Relaxed structures from a DFT study of SiH2(NEt2)2 adsorbed on bare Cu(111)

They can include metastable forms and reference structures, such as a clean host or a free molecule. Learned potentials proposed many of the starting structures, and made any amorphous part.

A slab (C8Cu108H22N2Si), relaxed in r2SCAN+rVV10 with the first 54 atoms held:
141
Lattice="13.0813 0 0 -6.5407 11.3288 0 0 0 30" pbc="T T F"
Cu 2.907 0 5
Cu 7.267 0 5
Cu 11.628 0 5
Cu 0.727 1.259 5
Cu 5.087 1.259 5
Cu 9.448 1.259 5
Cu -1.454 2.518 5
Cu 2.907 2.518 5
Cu 7.267 2.518 5
Cu 0.727 3.776 5
Cu 5.087 3.776 5
Cu 9.448 3.776 5
Cu -1.454 5.035 5
Cu 2.907 5.035 5
Cu 7.267 5.035 5
Cu -3.634 6.294 5
Cu 0.727 6.294 5
Cu 5.087 6.294 5
Cu -1.454 7.553 5
Cu 2.907 7.553 5
Cu 7.267 7.553 5
Cu -3.634 8.811 5
Cu 0.727 8.811 5
Cu 5.087 8.811 5
Cu -5.814 10.07 5
Cu -1.454 10.07 5
Cu 2.907 10.07 5
Cu 1.454 0 7.056
Cu 5.814 0 7.056
Cu 10.174 0 7.056
Cu -0.727 1.259 7.056
Cu 3.634 1.259 7.056
Cu 7.994 1.259 7.056
Cu 1.454 2.518 7.056
Cu 5.814 2.518 7.056
Cu 10.174 2.518 7.056
Cu -0.727 3.776 7.056
Cu 3.634 3.776 7.056
Cu 7.994 3.776 7.056
Cu -2.907 5.035 7.056
Cu 1.454 5.035 7.056
Cu 5.814 5.035 7.056
Cu -0.727 6.294 7.056
Cu 3.634 6.294 7.056
Cu 7.994 6.294 7.056
Cu -2.907 7.553 7.056
Cu 1.454 7.553 7.056
Cu 5.814 7.553 7.056
Cu -5.087 8.811 7.056
Cu -0.727 8.811 7.056
Cu 3.634 8.811 7.056
Cu -2.907 10.07 7.056
Cu 1.454 10.07 7.056
Cu 5.814 10.07 7.056
Cu 2.173 1.246 9.097
Cu 6.526 1.237 9.085
Cu 10.887 1.251 9.1
Cu -0.002 2.508 9.09
Cu 4.356 2.499 9.092
Cu 8.712 2.507 9.099
Cu 2.178 3.762 9.095
Cu 6.547 3.781 9.136
Cu 10.883 3.762 9.107
Cu -0.004 5.022 9.092
Cu 4.355 5.021 9.095
Cu -2.198 6.282 9.113
Cu 2.178 6.281 9.096
Cu 6.545 6.266 9.13
Cu -0.002 7.536 9.092
Cu 4.354 7.544 9.091
Cu 8.719 7.534 9.108
Cu -2.191 8.797 9.098
Cu 2.172 8.799 9.094
Cu 6.529 8.807 9.085
Cu -4.375 10.062 9.094
Cu -0.013 10.051 9.096
Cu 4.347 10.064 9.096
Cu -2.193 11.311 9.097
Cu 2.163 11.311 9.093
Cu 6.529 11.323 9.098
Cu 8.704 5.025 9.172
Cu 0.727 1.236 11.139
Cu 5.063 1.234 11.137
Cu 9.438 1.204 11.125
Cu -1.425 2.467 11.116
Cu 2.891 2.496 11.137
Cu 7.225 2.454 11.099
Cu 5.042 3.747 11.122
Cu 0.726 3.753 11.134
Cu -1.432 5.015 11.122
Cu 2.885 5.015 11.137
Cu 0.723 6.276 11.132
Cu 5.04 6.286 11.117
Cu 2.885 7.54 11.132
Cu -1.428 7.569 11.117
Cu 7.232 7.583 11.097
Cu -3.638 8.827 11.127
Cu 0.725 8.799 11.139
Cu 5.065 8.803 11.129
Cu 2.895 10.047 11.138
Cu -1.46 10.064 11.143
Cu 7.253 10.067 11.136
Cu -3.644 11.316 11.139
Cu 0.71 11.297 11.136
Cu 5.08 11.301 11.142
Cu 9.453 3.708 11.159
Cu -3.618 6.323 11.199
Cu 7.194 5.03 11.308
H 9.253 3.349 12.726
H -3.679 6.546 12.843
Si 9.274 4.95 13.119
H 5.072 6.234 13.36
H -1.664 3.082 13.492
N 7.536 5.028 13.539
H 7.456 7.118 13.598
H 7.362 2.947 13.663
H -1.162 7.133 13.723
H 5.871 3.81 13.946
C 6.943 3.824 14.168
C 7.075 6.281 14.193
N -2.583 4.786 14.305
C 5.571 6.406 14.324
C -1.767 3.582 14.466
H -0.117 5.988 14.561
H 5.317 7.418 14.643
H -0.752 3.887 14.74
C -0.97 6.657 14.69
H 5.146 5.704 15.042
H 9.808 2.188 15.145
C -2.207 5.908 15.168
H 7.532 6.368 15.187
H -3.05 6.604 15.226
H -0.688 7.437 15.401
C 10.768 2.589 15.479
H 11.459 1.751 15.596
C 7.18 3.716 15.668
H 8.241 3.814 15.904
H 6.842 2.74 16.02
H 6.635 4.477 16.227
H -2.054 5.531 16.187
H 10.625 3.052 16.458

A slab (C8Cu108H22N2Si), relaxed in r2SCAN+rVV10 with the first 54 atoms held:
141
Lattice="13.0813 0 0 -6.5407 11.3288 0 0 0 30" pbc="T T F"
Cu 2.907 0 5
Cu 7.267 0 5
Cu 11.628 0 5
Cu 0.727 1.259 5
Cu 5.087 1.259 5
Cu 9.448 1.259 5
Cu -1.454 2.518 5
Cu 2.907 2.518 5
Cu 7.267 2.518 5
Cu 0.727 3.776 5
Cu 5.087 3.776 5
Cu 9.448 3.776 5
Cu -1.454 5.035 5
Cu 2.907 5.035 5
Cu 7.267 5.035 5
Cu -3.634 6.294 5
Cu 0.727 6.294 5
Cu 5.087 6.294 5
Cu -1.454 7.553 5
Cu 2.907 7.553 5
Cu 7.267 7.553 5
Cu -3.634 8.811 5
Cu 0.727 8.811 5
Cu 5.087 8.811 5
Cu -5.814 10.07 5
Cu -1.454 10.07 5
Cu 2.907 10.07 5
Cu 1.454 0 7.056
Cu 5.814 0 7.056
Cu 10.174 0 7.056
Cu -0.727 1.259 7.056
Cu 3.634 1.259 7.056
Cu 7.994 1.259 7.056
Cu 1.454 2.518 7.056
Cu 5.814 2.518 7.056
Cu 10.174 2.518 7.056
Cu -0.727 3.776 7.056
Cu 3.634 3.776 7.056
Cu 7.994 3.776 7.056
Cu -2.907 5.035 7.056
Cu 1.454 5.035 7.056
Cu 5.814 5.035 7.056
Cu -0.727 6.294 7.056
Cu 3.634 6.294 7.056
Cu 7.994 6.294 7.056
Cu -2.907 7.553 7.056
Cu 1.454 7.553 7.056
Cu 5.814 7.553 7.056
Cu -5.087 8.811 7.056
Cu -0.727 8.811 7.056
Cu 3.634 8.811 7.056
Cu -2.907 10.07 7.056
Cu 1.454 10.07 7.056
Cu 5.814 10.07 7.056
Cu 6.53 1.238 9.096
Cu 10.888 1.245 9.091
Cu 2.171 1.251 9.096
Cu -0.008 2.506 9.095
Cu 4.353 2.504 9.095
Cu 8.709 2.494 9.084
Cu -2.18 3.782 9.133
Cu 2.175 3.767 9.093
Cu 6.533 3.753 9.093
Cu -0.028 5.025 9.133
Cu 4.361 5.021 9.097
Cu 8.716 5.025 9.102
Cu 2.183 6.281 9.085
Cu 6.54 6.279 9.1
Cu -0.012 7.54 9.104
Cu 4.361 7.54 9.098
Cu 8.717 7.532 9.107
Cu -2.182 8.79 9.111
Cu 2.181 8.795 9.094
Cu 6.533 8.806 9.091
Cu -4.37 10.06 9.093
Cu -0.006 10.053 9.098
Cu 4.354 10.057 9.097
Cu -2.193 11.319 9.091
Cu 2.171 11.309 9.097
Cu 6.53 11.32 9.096
Cu -2.185 6.272 9.172
Cu 0.721 1.23 11.138
Cu 9.438 1.226 11.135
Cu 5.077 1.251 11.138
Cu 2.905 2.494 11.134
Cu 7.247 2.488 11.136
Cu 11.626 2.462 11.12
Cu 0.741 3.733 11.123
Cu 9.411 3.711 11.095
Cu 5.073 3.754 11.138
Cu 2.909 5.01 11.133
Cu 7.223 5.002 11.124
Cu 0.772 6.275 11.1
Cu 5.066 6.273 11.141
Cu 2.911 7.538 11.136
Cu 7.207 7.553 11.118
Cu -3.659 8.822 11.125
Cu 0.744 8.816 11.126
Cu 5.067 8.8 11.141
Cu -1.452 10.1 11.116
Cu 2.901 10.055 11.14
Cu 7.249 10.056 11.137
Cu -3.647 11.318 11.131
Cu 0.724 11.319 11.143
Cu 5.077 11.304 11.138
Cu 9.377 6.275 11.17
Cu -1.432 7.577 11.18
Cu -1.429 4.966 11.309
H 9.17 6.024 12.774
H -1.133 7.586 12.793
Si -2.505 6.768 13.118
H 0.586 3.648 13.45
H 9.719 4.072 13.514
N -1.638 5.256 13.528
H 0.238 6.166 13.659
H -2.534 10.46 13.668
H 11.175 3.215 13.952
H 7.985 7.256 14
C 10.637 4.155 14.107
H -4.888 8.985 14.14
C -0.345 5.441 14.238
N -3.123 7.844 14.302
C 0.466 4.172 14.408
C -4.554 8.025 14.557
H -1.21 8.569 14.668
C -2.545 10.245 14.742
H 1.464 4.425 14.768
C -2.233 8.778 14.996
H 0.015 3.473 15.114
H -3.523 10.536 15.13
H -0.526 5.895 15.221
H -1.793 10.875 15.22
C 10.274 4.338 15.572
H 9.744 5.28 15.725
H 9.622 3.522 15.89
C 8.144 7.949 16.027
H 7.061 8.035 16.125
H -2.254 8.573 16.074
H -1.929 4.334 16.22
H 8.452 7 16.472
H -4.488 8.756 16.607

A slab (C8Cu108H22N2Si), relaxed in r2SCAN+rVV10 with the first 54 atoms held:
141
Lattice="13.0813 0 0 -6.5407 11.3288 0 0 0 30" pbc="T T F"
Cu 2.907 0 5
Cu 7.267 0 5
Cu 11.628 0 5
Cu 0.727 1.259 5
Cu 5.087 1.259 5
Cu 9.448 1.259 5
Cu -1.454 2.518 5
Cu 2.907 2.518 5
Cu 7.267 2.518 5
Cu 0.727 3.776 5
Cu 5.087 3.776 5
Cu 9.448 3.776 5
Cu -1.454 5.035 5
Cu 2.907 5.035 5
Cu 7.267 5.035 5
Cu -3.634 6.294 5
Cu 0.727 6.294 5
Cu 5.087 6.294 5
Cu -1.454 7.553 5
Cu 2.907 7.553 5
Cu 7.267 7.553 5
Cu -3.634 8.811 5
Cu 0.727 8.811 5
Cu 5.087 8.811 5
Cu -5.814 10.07 5
Cu -1.454 10.07 5
Cu 2.907 10.07 5
Cu 1.454 0 7.056
Cu 5.814 0 7.056
Cu 10.174 0 7.056
Cu -0.727 1.259 7.056
Cu 3.634 1.259 7.056
Cu 7.994 1.259 7.056
Cu 1.454 2.518 7.056
Cu 5.814 2.518 7.056
Cu 10.174 2.518 7.056
Cu -0.727 3.776 7.056
Cu 3.634 3.776 7.056
Cu 7.994 3.776 7.056
Cu -2.907 5.035 7.056
Cu 1.454 5.035 7.056
Cu 5.814 5.035 7.056
Cu -0.727 6.294 7.056
Cu 3.634 6.294 7.056
Cu 7.994 6.294 7.056
Cu -2.907 7.553 7.056
Cu 1.454 7.553 7.056
Cu 5.814 7.553 7.056
Cu -5.087 8.811 7.056
Cu -0.727 8.811 7.056
Cu 3.634 8.811 7.056
Cu -2.907 10.07 7.056
Cu 1.454 10.07 7.056
Cu 5.814 10.07 7.056
Cu 2.174 1.248 9.098
Cu 6.534 1.244 9.105
Cu 10.899 1.244 9.089
Cu -0.008 2.502 9.096
Cu 4.348 2.515 9.09
Cu 8.706 2.503 9.092
Cu 2.168 3.766 9.098
Cu 6.526 3.772 9.093
Cu 10.889 3.757 9.097
Cu -0.016 5.014 9.093
Cu 4.348 5.027 9.095
Cu 8.709 5.019 9.097
Cu -2.193 6.269 9.089
Cu 2.163 6.284 9.092
Cu 6.534 6.283 9.096
Cu -0.004 7.544 9.106
Cu 4.357 7.544 9.09
Cu 8.715 7.537 9.095
Cu -2.184 8.794 9.094
Cu 2.176 8.814 9.146
Cu 6.539 8.802 9.093
Cu -4.362 10.059 9.097
Cu 0.004 10.056 9.133
Cu 4.332 10.059 9.133
Cu -2.184 11.319 9.096
Cu 2.174 11.301 9.148
Cu 6.539 11.314 9.091
Cu 11.648 0.001 11.118
Cu 0.721 1.245 11.14
Cu 5.032 1.269 11.116
Cu 9.469 1.293 11.099
Cu 2.883 2.504 11.14
Cu 7.255 2.533 11.123
Cu 11.63 2.511 11.14
Cu 0.713 3.755 11.139
Cu 5.071 3.765 11.137
Cu 9.439 3.776 11.142
Cu -1.469 5.01 11.137
Cu 2.898 5 11.138
Cu 7.256 5.021 11.139
Cu 0.713 6.245 11.123
Cu 5.089 6.264 11.135
Cu 9.426 6.271 11.137
Cu -1.503 7.507 11.112
Cu 2.928 7.482 11.101
Cu 7.265 7.53 11.133
Cu -3.658 8.792 11.134
Cu 5.104 8.776 11.119
Cu -1.507 10.05 11.125
Cu 7.262 10.054 11.135
Cu -3.657 11.314 11.142
Cu 7.224 0.028 11.174
Cu 0.692 8.753 11.178
Cu 2.956 10.049 11.308
H 7.341 0.332 12.783
H 0.839 8.474 12.786
Si 0.868 10.071 13.124
H 5.118 8.953 13.436
H 9.317 0.828 13.518
N 2.612 10.072 13.524
H 2.763 7.991 13.642
H -2.311 8.219 13.676
H 4.249 11.322 13.944
H 5.692 0.732 14.027
C 3.166 11.318 14.105
C 3.1 8.855 14.225
H -2.237 11.01 14.17
N -0.361 10.06 14.319
C 4.605 8.787 14.393
C -1.237 11.203 14.583
H 4.885 7.792 14.743
H -0.015 8.042 14.683
C -2.136 8.342 14.75
C -0.715 8.818 15.01
H -2.884 9.04 15.132
H 4.986 9.52 15.105
H -2.301 7.376 15.231
H 2.618 8.779 15.209
C 9.376 0.204 15.574
H 8.297 0.193 15.733
H 9.76 1.174 15.895
C 5.184 0.237 16.056
H -0.552 8.938 16.089
H 4.571 1.133 16.162
H 3.281 10.77 16.214
H 6.162 0.439 16.497
H -1.831 10.771 16.633

A slab (C8Cu108H22N2Si), relaxed in r2SCAN+rVV10 with the first 54 atoms held:
141
Lattice="13.0813 0 0 -6.5407 11.3288 0 0 0 30" pbc="T T F"
Cu 2.907 0 5
Cu 7.267 0 5
Cu 11.628 0 5
Cu 0.727 1.259 5
Cu 5.087 1.259 5
Cu 9.448 1.259 5
Cu -1.454 2.518 5
Cu 2.907 2.518 5
Cu 7.267 2.518 5
Cu 0.727 3.776 5
Cu 5.087 3.776 5
Cu 9.448 3.776 5
Cu -1.454 5.035 5
Cu 2.907 5.035 5
Cu 7.267 5.035 5
Cu -3.634 6.294 5
Cu 0.727 6.294 5
Cu 5.087 6.294 5
Cu -1.454 7.553 5
Cu 2.907 7.553 5
Cu 7.267 7.553 5
Cu -3.634 8.811 5
Cu 0.727 8.811 5
Cu 5.087 8.811 5
Cu -5.814 10.07 5
Cu -1.454 10.07 5
Cu 2.907 10.07 5
Cu 1.454 0 7.056
Cu 5.814 0 7.056
Cu 10.174 0 7.056
Cu -0.727 1.259 7.056
Cu 3.634 1.259 7.056
Cu 7.994 1.259 7.056
Cu 1.454 2.518 7.056
Cu 5.814 2.518 7.056
Cu 10.174 2.518 7.056
Cu -0.727 3.776 7.056
Cu 3.634 3.776 7.056
Cu 7.994 3.776 7.056
Cu -2.907 5.035 7.056
Cu 1.454 5.035 7.056
Cu 5.814 5.035 7.056
Cu -0.727 6.294 7.056
Cu 3.634 6.294 7.056
Cu 7.994 6.294 7.056
Cu -2.907 7.553 7.056
Cu 1.454 7.553 7.056
Cu 5.814 7.553 7.056
Cu -5.087 8.811 7.056
Cu -0.727 8.811 7.056
Cu 3.634 8.811 7.056
Cu -2.907 10.07 7.056
Cu 1.454 10.07 7.056
Cu 5.814 10.07 7.056
Cu 2.17 1.249 9.093
Cu 6.532 1.239 9.095
Cu 10.89 1.248 9.095
Cu -0.011 2.509 9.096
Cu 4.352 2.502 9.095
Cu 8.707 2.495 9.089
Cu 2.174 3.765 9.096
Cu 6.532 3.753 9.094
Cu 10.888 3.765 9.095
Cu -0.007 5.027 9.096
Cu 4.36 5.018 9.096
Cu 8.716 5.028 9.107
Cu -2.194 6.289 9.134
Cu 2.185 6.281 9.089
Cu 6.542 6.274 9.092
Cu -0.01 7.54 9.103
Cu 4.361 7.536 9.093
Cu -4.354 7.552 9.149
Cu 2.184 8.796 9.093
Cu 6.536 8.804 9.088
Cu -4.355 10.039 9.137
Cu -0.004 10.05 9.092
Cu 4.355 10.061 9.094
Cu -2.192 11.319 9.09
Cu 2.173 11.312 9.098
Cu 6.534 11.321 9.094
Cu -2.201 8.792 9.152
Cu 2.899 0.017 11.124
Cu 0.715 1.245 11.135
Cu 9.439 1.231 11.14
Cu 5.083 1.258 11.137
Cu 2.899 2.507 11.136
Cu 7.256 2.492 11.138
Cu 11.622 2.486 11.139
Cu 0.726 3.745 11.134
Cu 9.435 3.711 11.116
Cu 5.077 3.754 11.139
Cu -1.445 4.976 11.129
Cu 2.909 5.007 11.135
Cu 7.232 5 11.125
Cu 0.764 6.253 11.11
Cu 5.063 6.268 11.136
Cu 2.906 7.533 11.135
Cu 7.202 7.534 11.098
Cu 0.746 8.809 11.123
Cu 5.056 8.797 11.124
Cu -1.433 10.104 11.1
Cu 2.9 10.055 11.139
Cu 7.232 10.066 11.119
Cu 0.73 11.321 11.142
Cu 5.069 11.316 11.132
Cu 9.413 6.241 11.18
Cu -1.407 7.53 11.174
Cu -3.67 8.851 11.337
H 9.076 6.219 12.776
H -1.17 7.697 12.788
Si -2.619 7.02 13.117
H 6.873 9.172 13.248
H -1.61 9.623 13.527
H 3.032 0.013 13.565
H 0.607 5.548 13.593
N -3.412 8.562 13.593
H 9.67 4.39 13.821
C 7.31 9.308 14.247
C -2.471 9.542 14.2
N -2.081 5.923 14.317
H 8.098 7.338 14.255
C -4.61 8.349 14.445
H -5.502 10.356 14.35
C -3.015 10.935 14.456
C 0.326 5.302 14.623
H 4.359 0.269 14.696
H 0.088 4.237 14.651
C 10.292 4.694 14.67
H -2.057 3.89 14.8
H -0.573 7.217 14.969
H 6.522 9.078 14.969
C -0.847 6.163 15.071
H -2.098 9.13 15.149
H 1.196 5.474 15.26
H -3.719 10.963 15.287
H -4.281 8.364 15.494
H 8.627 5.549 15.758
C 9.426 4.822 15.916
H -1.046 6.004 16.138
H 8.967 3.861 16.158
H 10.01 5.142 16.78

A slab (C8Cu108H22N2Si), relaxed in r2SCAN+rVV10 with the first 54 atoms held:
141
Lattice="13.0813 0 0 -6.5407 11.3288 0 0 0 30" pbc="T T F"
Cu 2.907 0 5
Cu 7.267 0 5
Cu 11.628 0 5
Cu 0.727 1.259 5
Cu 5.087 1.259 5
Cu 9.448 1.259 5
Cu -1.454 2.518 5
Cu 2.907 2.518 5
Cu 7.267 2.518 5
Cu 0.727 3.776 5
Cu 5.087 3.776 5
Cu 9.448 3.776 5
Cu -1.454 5.035 5
Cu 2.907 5.035 5
Cu 7.267 5.035 5
Cu -3.634 6.294 5
Cu 0.727 6.294 5
Cu 5.087 6.294 5
Cu -1.454 7.553 5
Cu 2.907 7.553 5
Cu 7.267 7.553 5
Cu -3.634 8.811 5
Cu 0.727 8.811 5
Cu 5.087 8.811 5
Cu -5.814 10.07 5
Cu -1.454 10.07 5
Cu 2.907 10.07 5
Cu 1.454 0 7.056
Cu 5.814 0 7.056
Cu 10.174 0 7.056
Cu -0.727 1.259 7.056
Cu 3.634 1.259 7.056
Cu 7.994 1.259 7.056
Cu 1.454 2.518 7.056
Cu 5.814 2.518 7.056
Cu 10.174 2.518 7.056
Cu -0.727 3.776 7.056
Cu 3.634 3.776 7.056
Cu 7.994 3.776 7.056
Cu -2.907 5.035 7.056
Cu 1.454 5.035 7.056
Cu 5.814 5.035 7.056
Cu -0.727 6.294 7.056
Cu 3.634 6.294 7.056
Cu 7.994 6.294 7.056
Cu -2.907 7.553 7.056
Cu 1.454 7.553 7.056
Cu 5.814 7.553 7.056
Cu -5.087 8.811 7.056
Cu -0.727 8.811 7.056
Cu 3.634 8.811 7.056
Cu -2.907 10.07 7.056
Cu 1.454 10.07 7.056
Cu 5.814 10.07 7.056
Cu 8.712 0.006 9.139
Cu 2.181 1.246 9.096
Cu 10.879 1.24 9.119
Cu 6.543 1.259 9.077
Cu 0.002 2.505 9.084
Cu 4.362 2.502 9.104
Cu 6.535 3.749 9.107
Cu 2.184 3.767 9.092
Cu 10.875 3.758 9.126
Cu -0.002 5.019 9.089
Cu 4.355 5.028 9.091
Cu 8.719 5.004 9.13
Cu -2.189 6.28 9.09
Cu 2.176 6.284 9.095
Cu 6.535 6.274 9.1
Cu -0.009 7.536 9.092
Cu 4.354 7.543 9.1
Cu 8.705 7.541 9.089
Cu -2.194 8.794 9.094
Cu 2.171 8.8 9.093
Cu 6.532 8.799 9.099
Cu -4.372 10.055 9.094
Cu -0.011 10.056 9.092
Cu 4.353 10.058 9.098
Cu -2.185 11.311 9.091
Cu 6.537 11.317 9.096
Cu 8.726 2.504 9.17
Cu 0.728 1.232 11.137
Cu 5.042 1.226 11.134
Cu -1.407 2.49 11.096
Cu 2.89 2.498 11.134
Cu 0.738 3.758 11.119
Cu 5.045 3.782 11.126
Cu -1.439 5.041 11.101
Cu 2.893 5.021 11.136
Cu 7.232 5.021 11.143
Cu -3.639 6.32 11.111
Cu 0.727 6.282 11.126
Cu 5.072 6.281 11.142
Cu -1.457 7.543 11.134
Cu 2.9 7.528 11.139
Cu 7.253 7.532 11.136
Cu -3.651 8.798 11.139
Cu 0.721 8.782 11.129
Cu 5.079 8.785 11.143
Cu -1.486 10.024 11.13
Cu 2.901 10.023 11.128
Cu 7.261 10.042 11.14
Cu -3.653 11.306 11.126
Cu 0.684 11.272 11.139
Cu 5.105 11.283 11.136
Cu 7.238 2.513 11.214
Cu 9.494 1.208 11.258
Cu 9.476 3.82 11.299
H 6.455 1.156 12.019
H 9.544 1.259 13.021
Si 8.485 2.426 13.148
H -1.062 5.04 13.265
H 5.69 2.513 13.595
H 11.359 2.595 13.576
N 9.617 3.744 13.56
H 7.98 5.029 13.731
H 9.529 5.827 13.882
H 1.834 10.645 14.14
C 10.919 3.403 14.173
C -1.187 4.56 14.247
C 8.977 4.927 14.18
N 7.496 1.942 14.466
H -0.203 4.196 14.55
C 6.053 2.136 14.557
H 5.558 1.167 14.703
H -1.498 5.336 14.948
H 0.259 10.64 14.934
C 1.316 10.875 15.075
H 10.762 2.999 15.182
H 5.994 4.116 15.43
C 8.054 1.01 15.452
H 9.124 1.216 15.565
C 5.628 3.111 15.647
H 4.538 3.151 15.702
C 8.85 4.86 15.696
H 1.709 10.217 15.853
H 8.348 3.943 16.004
H 8.259 5.709 16.046
H 9.82 4.908 16.193
H 7.602 1.216 16.429
H 6.002 2.816 16.63

The free adsorbate (C8H22N2Si), relaxed in r2SCAN+rVV10:
33
C8H22N2Si
Si 0.032 -0.157 -1.339
H -0.019 0.945 -2.341
H 0.028 -1.483 -2.021
C 1.57 0.777 1.867
C 1.848 0.968 0.38
N 1.48 -0.188 -0.428
C 2.456 -1.266 -0.476
C 3.607 -1.01 -1.445
H 0.502 0.636 2.035
H 2.094 -0.097 2.258
H 1.899 1.648 2.44
H 1.288 1.838 0.021
H 2.907 1.206 0.225
H 2.853 -1.44 0.532
H 1.942 -2.186 -0.765
H 4.135 -0.086 -1.201
H 3.23 -0.923 -2.465
H 4.331 -1.827 -1.413
C -2.594 2.089 0.537
C -2.346 1.147 -0.636
N -1.346 0.128 -0.36
C -1.661 -0.827 0.695
C -2.861 -1.717 0.391
H -1.662 2.557 0.858
H -3.023 1.567 1.395
H -3.295 2.875 0.25
H -3.299 0.693 -0.942
H -1.997 1.726 -1.494
H -0.775 -1.45 0.851
H -1.825 -0.305 1.646
H -3.782 -1.137 0.308
H -2.713 -2.252 -0.549
H -3.004 -2.45 1.187

A slab (C8Cu108H22N2Si), relaxed in rev-vdW-DF2 with the first 54 atoms held:
141
Lattice="13.2553 0 0 -6.6277 11.4794 0 0 0 30.399" pbc="T T F"
Cu 2.946 0 5.066
Cu 7.364 0 5.066
Cu 11.783 0 5.066
Cu 0.737 1.276 5.066
Cu 5.155 1.276 5.066
Cu 9.574 1.276 5.066
Cu -1.473 2.551 5.066
Cu 2.946 2.551 5.066
Cu 7.364 2.551 5.066
Cu 0.737 3.826 5.066
Cu 5.155 3.826 5.066
Cu 9.574 3.826 5.066
Cu -1.473 5.102 5.066
Cu 2.946 5.102 5.066
Cu 7.364 5.102 5.066
Cu -3.682 6.378 5.066
Cu 0.737 6.378 5.066
Cu 5.155 6.378 5.066
Cu -1.473 7.654 5.066
Cu 2.946 7.654 5.066
Cu 7.364 7.654 5.066
Cu -3.682 8.928 5.066
Cu 0.737 8.928 5.066
Cu 5.155 8.928 5.066
Cu -5.891 10.204 5.066
Cu -1.473 10.204 5.066
Cu 2.946 10.204 5.066
Cu 1.473 0 7.15
Cu 5.891 0 7.15
Cu 10.309 0 7.15
Cu -0.737 1.276 7.15
Cu 3.682 1.276 7.15
Cu 8.1 1.276 7.15
Cu 1.473 2.551 7.15
Cu 5.891 2.551 7.15
Cu 10.309 2.551 7.15
Cu -0.737 3.826 7.15
Cu 3.682 3.826 7.15
Cu 8.1 3.826 7.15
Cu -2.946 5.102 7.15
Cu 1.473 5.102 7.15
Cu 5.891 5.102 7.15
Cu -0.737 6.378 7.15
Cu 3.682 6.378 7.15
Cu 8.1 6.378 7.15
Cu -2.946 7.654 7.15
Cu 1.473 7.654 7.15
Cu 5.891 7.654 7.15
Cu -5.155 8.928 7.15
Cu -0.737 8.928 7.15
Cu 3.682 8.928 7.15
Cu -2.946 10.204 7.15
Cu 1.473 10.204 7.15
Cu 5.891 10.204 7.15
Cu 2.2 1.261 9.217
Cu 6.62 1.257 9.223
Cu 11.042 1.258 9.206
Cu -0.01 2.532 9.216
Cu 4.403 2.545 9.208
Cu 8.82 2.535 9.21
Cu 2.195 3.813 9.218
Cu 6.61 3.819 9.212
Cu 11.032 3.805 9.217
Cu -0.018 5.078 9.212
Cu 4.403 5.09 9.215
Cu 8.823 5.082 9.217
Cu -2.224 6.349 9.207
Cu 2.19 6.363 9.209
Cu 6.617 6.364 9.215
Cu -0.005 7.643 9.228
Cu 4.411 7.641 9.207
Cu 8.828 7.634 9.214
Cu -2.216 8.907 9.21
Cu 6.623 8.916 9.211
Cu -4.423 10.189 9.216
Cu -2.217 11.466 9.212
Cu 6.623 11.461 9.21
Cu 2.2 8.929 9.271
Cu 0.002 10.186 9.253
Cu 4.386 10.19 9.252
Cu 2.2 11.447 9.266
Cu 9.592 1.303 11.242
Cu 2.961 7.577 11.247
Cu 7.321 0.019 11.313
Cu 0.726 1.254 11.29
Cu 5.097 1.279 11.259
Cu 2.918 2.531 11.29
Cu 11.781 2.537 11.291
Cu 7.349 2.559 11.271
Cu 0.719 3.799 11.288
Cu 5.135 3.808 11.287
Cu 9.56 3.819 11.293
Cu -1.492 5.072 11.289
Cu 2.932 5.062 11.289
Cu 7.348 5.082 11.289
Cu 0.719 6.325 11.272
Cu 5.151 6.342 11.284
Cu 9.548 6.349 11.287
Cu -1.526 7.602 11.26
Cu 7.356 7.625 11.283
Cu -3.71 8.902 11.283
Cu 0.696 8.867 11.333
Cu 5.165 8.888 11.263
Cu -1.532 10.178 11.268
Cu 7.354 10.181 11.285
Cu -3.71 11.458 11.291
Cu 5.169 11.472 11.268
Cu 2.988 10.174 11.463
H 7.449 0.321 12.947
H 0.809 8.637 12.991
Si 0.863 10.223 13.32
H 5.105 9.005 13.623
H 9.409 0.818 13.724
N 2.611 10.206 13.738
H 2.724 8.114 13.855
H -2.452 8.482 13.918
H 5.777 0.786 14.118
H 4.268 11.454 14.136
C 3.179 11.452 14.312
C 3.085 8.979 14.438
H -2.267 11.256 14.38
N -0.405 10.258 14.491
C 4.594 8.879 14.596
C -1.237 11.442 14.74
H -0.125 8.225 14.872
H 4.855 7.881 14.977
C -2.241 8.608 14.992
C -0.792 9.036 15.209
H 5.003 9.628 15.289
H 2.607 8.911 15.434
H -2.959 9.336 15.396
H -2.424 7.644 15.49
C 9.5 0.195 15.791
H 8.416 0.182 15.974
H 9.89 1.175 16.102
C 5.348 0.41 16.199
H 4.728 1.315 16.286
H -0.595 9.161 16.291
H 3.336 10.912 16.433
H 6.353 0.647 16.578
H -1.719 11.123 16.853
